Relaxed crystal structures

Mn2GaSn (I4mm), relaxed in r2SCAN:
{"group": "I4mm", "cell": {"a": 3.034, "c": 15.561}, "sites": [["Mn", "2a", 0, 0, 0], ["Mn", "2a", 0, 0, 0.3989], ["Ga", "2a", 0, 0, 0.5994], ["Sn", "2a", 0, 0, 0.7748]]}

Mn2InGe (I4mm), relaxed in r2SCAN:
{"group": "I4mm", "cell": {"a": 3.021, "c": 15.588}, "sites": [["Mn", "2a", 0, 0, 0], ["Mn", "2a", 0, 0, 0.3976], ["In", "2a", 0, 0, 0.6236], ["Ge", "2a", 0, 0, 0.7978]]}

Mn2AlGe (I4mm), relaxed in r2SCAN:
{"group": "I4mm", "cell": {"a": 2.878, "c": 15.015}, "sites": [["Mn", "2a", 0, 0, 0], ["Mn", "2a", 0, 0, 0.3909], ["Al", "2a", 0, 0, 0.6085], ["Ge", "2a", 0, 0, 0.7783]]}

Mn2GaSi (I4mm), relaxed in r2SCAN:
{"group": "I4mm", "cell": {"a": 2.669, "c": 15.079}, "sites": [["Mn", "2a", 0, 0, 0], ["Mn", "2a", 0, 0, 0.3833], ["Ga", "2a", 0, 0, 0.6179], ["Si", "2a", 0, 0, 0.7794]]}

Mn2InSn (I4mm), relaxed in r2SCAN:
{"group": "I4mm", "cell": {"a": 3.128, "c": 16.231}, "sites": [["Mn", "2a", 0, 0, 0], ["Mn", "2a", 0, 0, 0.4069], ["In", "2a", 0, 0, 0.613], ["Sn", "2a", 0, 0, 0.7928]]}
